Relaxed crystal structures

Sr3Au2Zn2As4 (P-3m1), relaxed in r2SCAN:
{"group": "P-3m1", "cell": {"a": 4.402, "c": 15.707}, "sites": [["Sr", "1a", 0, 0, 0], ["Sr", "2c", 0, 0, 0.2752], ["Au", "2d", "1/3", "2/3", 0.1376], ["Zn", "2d", "1/3", "2/3", 0.5594], ["As", "2d", "1/3", "2/3", 0.397], ["As", "2d", "1/3", "2/3", 0.8624]]}

Cs2RbAu3As2 (R-3m), relaxed in r2SCAN:
{"group": "R-3m", "cell": {"a": 6.634, "c": 20.974}, "sites": [["Cs", "6c", 0, 0, 0.0875], ["Rb", "3b", 0, 0, 0.5], ["Au", "9e", 0.5, 0, 0], ["As", "6c", 0, 0, 0.2572]]}

Cs2Au2ZnAs2 (C2/m), relaxed in r2SCAN:
{"group": "C2/m", "cell": {"a": 9.893, "b": 6.909, "c": 8.432, "beta": 112.85}, "sites": [["Cs", "4i", 0.1305, 0, 0.3032], ["Zn", "2b", 0, 0.5, 0], ["Au", "4e", 0.25, 0.25, 0], ["As", "4i", 0.2607, 0, 0.7911]]}

Cs2Au2CdAs2 (C2/m), relaxed in r2SCAN:
{"group": "C2/m", "cell": {"a": 10.215, "b": 6.975, "c": 8.406, "beta": 111.63}, "sites": [["Cs", "4i", 0.1325, 0, 0.3043], ["Cd", "2b", 0, 0.5, 0], ["Au", "4e", 0.25, 0.25, 0], ["As", "4i", 0.2468, 0, 0.7862]]}

Cs2Au2BeAs2 (C2/m), relaxed in r2SCAN:
{"group": "C2/m", "cell": {"a": 9.023, "b": 6.927, "c": 8.49, "beta": 111.64}, "sites": [["Cs", "4i", 0.1494, 0, 0.3144], ["Be", "2b", 0, 0.5, 0], ["Au", "4e", 0.25, 0.25, 0], ["As", "4i", 0.2749, 0, 0.7982]]}

Rb2Au2ZnAs2 (C2/m), relaxed in r2SCAN:
{"group": "C2/m", "cell": {"a": 9.596, "b": 6.661, "c": 8.174, "beta": 112.67}, "sites": [["Rb", "4i", 0.1265, 0, 0.3008], ["Zn", "2b", 0, 0.5, 0], ["Au", "4e", 0.25, 0.25, 0], ["As", "4i", 0.2575, 0, 0.7751]]}
